Relaxed structures from a DFT study of the 180° domain wall on (11-20) in wurtzite Al0.917B0.083N

They can include metastable forms and reference structures, such as a clean host or a free molecule. Learned potentials proposed many of the starting structures, and made any amorphous part.

The alloy with the wall at one place (Al110B10N120), relaxed in r2SCAN+rVV10:
240
Lattice="9.8166 0 0 0 10.6047 0 -0.0045 2.67 23.036" pbc="T T T"
N 7.621 8.13 0.635
N 2.743 2.909 0.832
Al 4.671 2.947 0.812
N 7.663 2.951 0.804
Al 2.185 4.665 0.813
N 5.231 4.713 0.751
Al 7.147 4.726 0.786
N 2.703 8.223 0.817
Al 4.648 8.249 0.824
Al 7.156 9.938 0.767
N 5.245 9.993 0.81
Al 9.561 2.88 0.858
N 0.282 4.667 0.853
Al 9.497 8.267 0.862
Al 2.151 9.976 0.859
N 0.215 10.069 0.966
N 0.239 1.778 2.345
Al 2.145 1.972 2.328
N 5.26 2.03 2.331
Al 7.144 2.002 2.312
N 2.757 5.589 2.319
Al 4.644 5.585 2.322
N 7.665 5.563 2.345
Al 7.131 7.333 2.28
N 7.869 10.836 2.28
B 9.479 10.793 2.291
N 2.795 10.852 2.338
Al 4.657 10.867 2.33
Al 9.528 5.594 2.365
Al 2.13 7.354 2.353
N 5.252 7.353 2.364
N 0.221 7.427 2.479
N 0.171 9.881 3.69
N 2.753 2.896 3.845
N 0.302 4.633 3.846
N 2.792 8.242 3.836
N 7.857 8.201 3.822
B 9.489 8.236 3.788
Al 2.099 9.961 3.815
N 5.316 9.989 3.847
Al 7.214 9.972 3.83
Al 9.534 2.839 3.854
Al 4.642 2.903 3.885
N 7.659 2.89 3.879
Al 2.188 4.673 3.852
N 5.196 4.707 3.914
Al 7.079 4.672 3.876
Al 4.651 8.249 3.903
N 0.265 7.468 5.178
Al 9.546 5.615 5.336
Al 2.191 7.376 5.345
N 2.758 10.839 5.346
Al 9.542 10.809 5.333
N 0.301 1.989 5.395
Al 2.185 2.011 5.389
Al 7.088 2.017 5.435
N 2.749 5.597 5.372
N 7.649 5.575 5.407
Al 7.114 7.367 5.394
Al 4.651 10.796 5.403
N 7.663 10.843 5.418
N 5.204 2.011 5.452
Al 4.625 5.639 5.477
N 5.189 7.448 5.546
N 2.755 2.916 6.918
Al 9.546 2.938 6.913
N 0.34 4.727 6.885
Al 2.23 4.704 6.917
N 2.966 8.201 6.877
B 4.597 8.166 6.894
N 7.706 8.193 6.943
Al 9.562 8.22 6.854
N 5.145 9.743 6.949
Al 7.052 9.921 6.936
N 0.36 9.967 6.884
Al 2.248 9.954 6.903
Al 4.63 2.943 6.989
N 7.652 2.941 6.976
Al 7.053 4.72 6.971
N 5.143 4.786 7.095
N 5.095 7.249 8.3
N 2.97 5.568 8.428
B 4.587 5.589 8.397
Al 9.568 5.589 8.429
N 0.404 7.342 8.388
Al 2.319 7.334 8.414
Al 7.017 7.319 8.444
N 2.755 10.866 8.443
N 7.667 10.852 8.439
Al 9.555 10.862 8.418
N 0.286 2.049 8.461
Al 2.181 2.037 8.458
N 5.22 1.987 8.483
Al 7.09 2.013 8.523
N 7.704 5.578 8.477
Al 4.628 10.804 8.459
N 5.162 4.823 9.787
N 0.348 4.684 9.947
Al 2.254 4.695 9.946
Al 4.645 8.187 9.944
Al 9.555 8.22 9.942
N 2.824 2.924 9.965
Al 9.511 2.916 10.014
Al 4.702 2.969 9.999
Al 7.053 4.689 9.973
N 2.771 8.232 9.979
N 7.65 8.235 10.008
N 0.289 10.006 9.991
Al 2.187 10.002 9.993
N 5.221 9.984 10.018
Al 7.091 10.04 10.015
N 7.571 2.845 10.175
N 0.394 2.041 11.502
Al 2.258 2.06 11.5
Al 4.642 5.545 11.477
N 2.779 5.591 11.493
N 7.672 5.564 11.495
Al 9.555 5.566 11.489
N 0.292 7.343 11.509
Al 2.174 7.347 11.507
N 5.227 7.314 11.52
N 2.822 10.904 11.508
Al 9.499 10.93 11.519
N 7.585 11.077 11.546
B 7.026 2.115 11.595
Al 7.098 7.328 11.573
Al 4.707 10.956 11.561
N 5.353 2.186 11.671
N 7.649 2.844 12.853
N 3.017 2.978 12.937
Al 9.545 2.926 12.957
B 4.669 2.983 13.001
N 5.191 4.511 13.018
Al 7.106 4.631 12.981
N 0.332 4.653 12.993
Al 2.253 4.671 13.002
N 2.743 8.242 13.018
Al 9.511 8.238 13.041
Al 4.655 8.252 13.024
N 0.283 9.993 13.02
Al 2.208 9.993 13.002
Al 7.103 9.987 13.049
N 5.204 9.999 13.067
N 7.622 8.171 13.177
N 4.844 2.16 14.44
Al 7.746 2.035 14.559
Al 2.955 2.065 14.561
N 9.66 2.063 14.593
Al 0.369 5.592 14.604
N 2.274 5.605 14.616
Al 5.341 5.619 14.604
N 7.27 5.774 14.551
Al 2.854 7.341 14.638
B 7.845 7.325 14.608
Al 0.413 10.921 14.635
N 2.344 10.92 14.62
N 7.217 10.906 14.639
Al 5.332 10.971 14.65
N 9.484 7.308 14.656
N 4.723 7.354 14.666
N 7.274 8.123 15.933
Al 0.435 2.927 16.119
N 2.338 2.926 16.111
Al 5.346 2.924 16.084
N 7.21 2.978 16.074
Al 2.887 4.712 16.12
N 4.767 4.715 16.142
N 9.664 4.694 16.133
Al 7.792 4.758 16.084
Al 0.376 8.234 16.129
N 2.275 8.259 16.134
Al 5.392 8.269 16.141
Al 7.755 9.958 16.107
N 9.628 10.008 16.138
Al 2.922 10.024 16.155
N 4.84 10.102 16.282
Al 7.746 7.344 17.611
B 5.404 10.825 17.634
N 7.018 10.852 17.646
N 4.838 12.426 17.622
Al 2.927 12.601 17.646
Al 7.731 12.63 17.622
N 9.626 12.637 17.65
Al 0.427 5.598 17.663
N 2.321 5.616 17.657
Al 5.342 5.625 17.686
N 7.208 5.571 17.655
Al 2.919 7.395 17.683
N 9.624 7.359 17.675
Al 0.41 10.874 17.675
N 2.279 10.871 17.673
N 4.84 7.476 17.798
N 4.903 9.933 19.039
N 7.006 8.236 19.123
B 5.399 8.28 19.098
Al 0.419 2.915 19.19
N 2.316 2.914 19.171
Al 5.337 2.859 19.159
N 7.213 2.888 19.2
Al 2.882 4.695 19.182
N 4.762 4.661 19.169
Al 7.784 4.689 19.194
N 9.669 4.695 19.196
Al 0.41 8.259 19.186
N 2.278 8.265 19.182
Al 2.964 9.993 19.163
Al 7.667 9.99 19.212
N 9.561 10.001 19.181
N 4.834 7.513 20.524
Al 0.425 5.617 20.719
N 2.314 5.621 20.711
N 7.191 5.64 20.715
Al 5.324 5.651 20.667
Al 2.918 7.402 20.69
Al 7.726 7.435 20.695
N 9.603 7.372 20.701
Al 5.382 10.838 20.719
Al 0.368 10.862 20.726
N 2.263 10.859 20.698
Al 2.862 12.626 20.734
N 4.75 12.607 20.71
Al 7.796 12.603 20.76
N 9.663 12.647 20.752
N 7.274 10.784 20.912
Al 5.318 2.967 22.21
N 7.219 2.967 22.218
Al 2.842 4.686 22.231
N 4.749 4.734 22.199
Al 7.765 4.719 22.216
N 9.671 4.724 22.235
N 2.253 8.238 22.221
Al 0.328 8.251 22.244
Al 5.373 8.344 22.166
N 7.299 8.472 22.24
Al 2.832 9.981 22.23
N 4.699 10.024 22.225
B 7.859 9.991 22.244
N 2.272 2.924 22.257
Al 0.362 2.968 22.283
N 9.511 9.999 22.253
